Relaxed structures: Zn0.0625Cd0.9375Se/Zn0.1875Cd0.3125Mg0.5Se on Zn0.125Cd0.875Se(001)

Each layer is strained to the substrate's lattice, and an alloy is one quasirandom cell.

Bulk Zn0.1875Cd0.3125Mg0.5Se, strained in its (001) plane (5 Cd, 8 Mg, 16 Se and 3 Zn atoms), relaxed in r2SCAN+rVV10:
32
Lattice="8.5659 0 0 0 8.5659 0 0 0 11.5152" pbc="T T T"
Mg 4.313 4.287 0.708
Cd 8.53 4.294 0.713
Zn 8.535 8.549 0.715
Cd 4.313 8.556 0.71
Se 2.03 0.04 2.087
Se 6.538 0.001 2.169
Se 2.185 4.233 2.158
Se 6.374 4.283 2.249
Mg 2.112 2.115 3.634
Mg 6.449 2.115 3.629
Cd 2.118 6.445 3.623
Mg 6.452 6.452 3.618
Se 4.294 2.137 5.042
Se 8.548 2.081 5.12
Se 4.343 6.429 5.069
Se 8.512 6.479 5.139
Mg 4.313 -0.001 6.468
Mg 4.334 4.286 6.499
Mg 8.518 4.284 6.501
Zn 8.528 8.556 6.479
Se 2.077 0.002 7.753
Se 2.136 4.287 7.827
Se 6.484 8.51 7.903
Se 6.441 4.349 8.003
Cd 2.108 2.116 9.335
Mg 6.452 2.114 9.324
Cd 2.12 6.456 9.338
Zn 6.456 6.469 9.325
Se 4.402 6.386 10.714
Se 8.509 2.025 10.843
Se 4.337 2.186 10.756
Se 8.458 6.535 10.792

A superlattice of the two layers (30 Cd, 12 Mg, 48 Se and 6 Zn atoms), relaxed in r2SCAN:
96
Lattice="8.5659 0 0 0 8.5659 0 0 0 35.6609" pbc="T T T"
Cd 4.282 4.261 0.732
Cd 4.279 0.016 0.792
Zn 8.56 0.019 0.788
Cd 8.565 4.267 0.772
Se 2.025 0.006 2.205
Se 6.533 0.013 2.212
Se 2.153 4.28 2.293
Se 6.41 4.273 2.298
Cd 2.123 2.117 3.808
Cd 6.438 2.118 3.819
Cd 2.123 6.452 3.799
Cd 6.437 6.451 3.795
Se 4.281 6.433 5.34
Se 0.001 2.145 5.38
Se 4.277 2.137 5.351
Se 8.562 6.425 5.368
Cd 4.281 -0.001 6.906
Cd 4.28 4.288 6.913
Cd 8.564 4.289 6.923
Cd 8.564 8.565 6.915
Se 2.141 0.001 8.456
Se 6.421 0.002 8.455
Se 2.133 4.286 8.482
Se 6.428 4.286 8.481
Cd 2.114 2.13 10.023
Cd 6.448 2.13 10.023
Cd 2.114 6.441 10.023
Cd 6.448 6.441 10.023
Se 4.281 2.156 11.534
Se 4.281 6.414 11.532
Se 8.564 2.031 11.622
Se 8.564 6.539 11.619
Zn 8.565 0 13.042
Cd 0 4.287 13.038
Cd 4.28 0.001 13.058
Cd 4.281 4.287 13.094
Se 2.024 8.565 14.466
Se 6.538 8.561 14.463
Se 2.117 4.287 14.613
Se 6.446 4.29 14.609
Cd 2.098 2.094 16.091
Cd 6.465 2.093 16.08
Cd 2.101 6.476 16.098
Cd 6.463 6.476 16.1
Se 4.286 2.183 17.58
Se 4.28 6.384 17.606
Se 8.559 2.013 17.691
Se 0.001 6.547 17.714
Cd 4.286 0.01 19.085
Zn 8.556 0.003 19.125
Mg 4.288 4.273 19.074
Cd 8.559 4.271 19.097
Se 6.527 0.007 20.527
Se 2.034 0.061 20.509
Se 2.197 4.209 20.569
Se 6.368 4.274 20.589
Mg 6.446 2.12 21.993
Cd 2.123 6.439 22.004
Mg 6.449 6.444 21.96
Mg 2.117 2.115 22.055
Se 4.31 2.13 23.427
Se 4.358 6.428 23.434
Se 8.535 2.082 23.496
Se 8.499 6.473 23.497
Zn 8.526 8.548 24.848
Mg 4.325 8.555 24.842
Mg 4.339 4.288 24.854
Mg 8.532 4.286 24.863
Se 2.085 8.562 26.116
Se 2.146 4.283 26.181
Se 6.483 8.509 26.277
Se 6.446 4.344 26.352
Cd 2.118 2.115 27.697
Mg 6.452 2.12 27.682
Cd 2.126 6.448 27.702
Zn 6.454 6.457 27.683
Se 4.347 2.2 29.127
Se 4.406 6.378 29.084
Se 8.456 6.525 29.146
Se 8.507 2.027 29.192
Mg 4.326 4.295 30.605
Cd 8.525 4.289 30.59
Zn 8.528 8.547 30.572
Cd 4.324 8.559 30.583
Se 2.025 0.037 31.931
Se 2.182 4.238 32.031
Se 6.547 8.564 32.049
Se 6.385 4.284 32.151
Mg 2.095 2.103 33.469
Mg 6.465 2.107 33.513
Cd 2.096 6.458 33.485
Mg 6.471 6.458 33.508
Se 4.267 2.112 34.837
Se 4.329 6.446 34.903
Se 0.01 2.026 34.986
Se 8.522 6.54 35.049
